Relaxed surfaces of Co2OsTe2Ge4 (P21/c)

Miller indices refer to the conventional cell with roughly a = 9.4 Å, b = 6.2 Å, c = 6.2 Å, beta = 120.2°. A slab's termination, or an adsorbate's site, needn't be the most stable one. Unless it was free, the lattice is the bulk crystal's, which may come from another functional.

A (100) slab with H added as an adsorbate (4 Co, 8 Ge, 1 H, 2 Os and 4 Te atoms, net moment 1 μB), relaxed in r2SCAN with the first 10 atoms held:
19
Lattice="6.2205 0 0 0 6.4201 0 0 0 20.9708" pbc="T T F"
Te 2.387 1.316 5.874
Te 0.724 4.526 5.874
Co 0.043 2.234 6.716
Co 3.067 5.444 6.716
Ge 5.197 0.041 7.078
Ge 4.134 3.251 7.078
Ge 1.311 2.668 8.508
Ge 1.799 5.878 8.508
Os 0 0.801 9.235
Os 3.11 4.011 9.235
Ge 4.419 2.139 9.94
Ge 4.907 5.369 9.96
Ge 1.029 1.579 11.395
Ge 2.136 4.738 11.447
Co 3.165 2.537 11.771
Co 6.197 5.744 11.854
Te 3.804 0.228 12.638
Te 5.497 3.437 12.585
H 0.601 0.503 12.711

A (100) slab with H added as an adsorbate (4 Co, 8 Ge, 1 H, 2 Os and 4 Te atoms, net moment 1 μB), relaxed in r2SCAN with the first 10 atoms held:
19
Lattice="6.2205 0 0 0 6.4201 0 0 0 20.9708" pbc="T T F"
Te 2.387 1.316 5.874
Te 0.724 4.526 5.874
Co 0.043 2.234 6.716
Co 3.067 5.444 6.716
Ge 5.197 0.041 7.078
Ge 4.134 3.251 7.078
Ge 1.311 2.668 8.508
Ge 1.799 5.878 8.508
Os 0 0.801 9.235
Os 3.11 4.011 9.235
Ge 4.441 2.17 9.961
Ge 4.885 5.37 9.962
Ge 1.178 1.318 11.342
Ge 2.029 4.664 11.411
Co 3.121 2.575 11.777
Co 6.16 5.733 11.788
Te 3.806 0.297 12.606
H 0.154 2.445 12.65
Te 5.178 3.701 12.898

A (100) slab with H added as an adsorbate (4 Co, 8 Ge, 1 H, 2 Os and 4 Te atoms, net moment 1 μB), relaxed in r2SCAN with the first 10 atoms held:
19
Lattice="6.2205 0 0 0 6.4201 0 0 0 20.9708" pbc="T T F"
Te 2.387 1.316 5.874
Te 0.724 4.526 5.874
Co 0.043 2.234 6.716
Co 3.067 5.444 6.716
Ge 5.197 0.041 7.078
Ge 4.134 3.251 7.078
Ge 1.311 2.668 8.508
Ge 1.799 5.878 8.508
Os 0 0.801 9.235
Os 3.11 4.011 9.235
Ge 4.33 2.022 9.925
Ge 4.947 5.342 9.895
H 3.576 3.905 10.892
Ge 0.891 1.584 11.462
Ge 1.938 4.762 11.518
Co 3.075 2.59 11.762
Co 6.066 5.778 11.779
Te 3.748 0.268 12.56
Te 5.377 3.49 12.704

A (100) slab with S added as an adsorbate (4 Co, 8 Ge, 2 Os, 1 S and 4 Te atoms), relaxed in r2SCAN with the first 10 atoms held:
19
Lattice="6.2205 0 0 0 6.4201 0 0 0 20.9708" pbc="T T F"
Te 2.387 1.316 5.874
Te 0.724 4.526 5.874
Co 0.043 2.234 6.716
Co 3.067 5.444 6.716
Ge 5.197 0.041 7.078
Ge 4.134 3.251 7.078
Ge 1.311 2.668 8.508
Ge 1.799 5.878 8.508
Os 0 0.801 9.235
Os 3.11 4.011 9.235
Ge 4.439 2.167 10.029
Ge 4.912 5.349 9.956
Ge 1.25 1.217 11.266
Ge 2.085 4.73 11.381
Co 6.205 5.724 11.738
Co 3.02 2.558 11.806
Te 3.915 0.249 12.625
Te 5.498 3.801 13.005
S 1.344 2.345 13.305

A (100) slab with S added as an adsorbate (4 Co, 8 Ge, 2 Os, 1 S and 4 Te atoms, net moment 2 μB), relaxed in r2SCAN with the first 10 atoms held:
19
Lattice="6.2205 0 0 0 6.4201 0 0 0 20.9708" pbc="T T F"
Te 2.387 1.316 5.874
Te 0.724 4.526 5.874
Co 0.043 2.234 6.716
Co 3.067 5.444 6.716
Ge 5.197 0.041 7.078
Ge 4.134 3.251 7.078
Ge 1.311 2.668 8.508
Ge 1.799 5.878 8.508
Os 0 0.801 9.235
Os 3.11 4.011 9.235
Ge 4.4 2.139 9.943
Ge 4.926 5.337 9.945
Ge 1.063 1.412 11.359
Ge 2.071 4.852 11.359
Co 3.073 2.607 11.849
Co 6.151 5.775 11.767
Te 3.889 0.296 12.53
Te 5.617 3.678 12.922
S 3.222 3.755 13.661

A (100) slab with S added as an adsorbate (4 Co, 8 Ge, 2 Os, 1 S and 4 Te atoms, net moment 2 μB), relaxed in r2SCAN with the first 10 atoms held:
19
Lattice="6.2205 0 0 0 6.4201 0 0 0 20.9708" pbc="T T F"
Te 2.387 1.316 5.874
Te 0.724 4.526 5.874
Co 0.043 2.234 6.716
Co 3.067 5.444 6.716
Ge 5.197 0.041 7.078
Ge 4.134 3.251 7.078
Ge 1.311 2.668 8.508
Ge 1.799 5.878 8.508
Os 0 0.801 9.235
Os 3.11 4.011 9.235
Ge 4.914 5.35 9.92
Ge 4.419 2.144 9.974
Ge 1.066 1.527 11.364
Ge 2.153 4.919 11.445
Co 6.198 5.801 11.739
Co 3.204 2.605 11.9
Te 3.978 0.288 12.613
Te 5.67 3.475 12.556
S 2.558 3.773 13.53

A (100) slab (4 Co, 8 Ge, 2 Os and 4 Te atoms), relaxed in r2SCAN with the first 10 atoms held:
18
Lattice="6.2205 0 0 0 6.4201 0 0 0 20.9708" pbc="T T F"
Te 2.387 1.316 5.874
Te 0.724 4.526 5.874
Co 0.043 2.234 6.716
Co 3.067 5.444 6.716
Ge 5.197 0.041 7.078
Ge 4.134 3.251 7.078
Ge 1.311 2.668 8.508
Ge 1.799 5.878 8.508
Os 0 0.801 9.235
Os 3.11 4.011 9.235
Ge 4.423 2.144 9.968
Ge 4.911 5.352 9.969
Ge 1.029 1.549 11.392
Ge 2.091 4.761 11.398
Co 3.155 2.572 11.759
Co 6.184 5.784 11.758
Te 3.848 0.281 12.601
Te 5.497 3.494 12.598
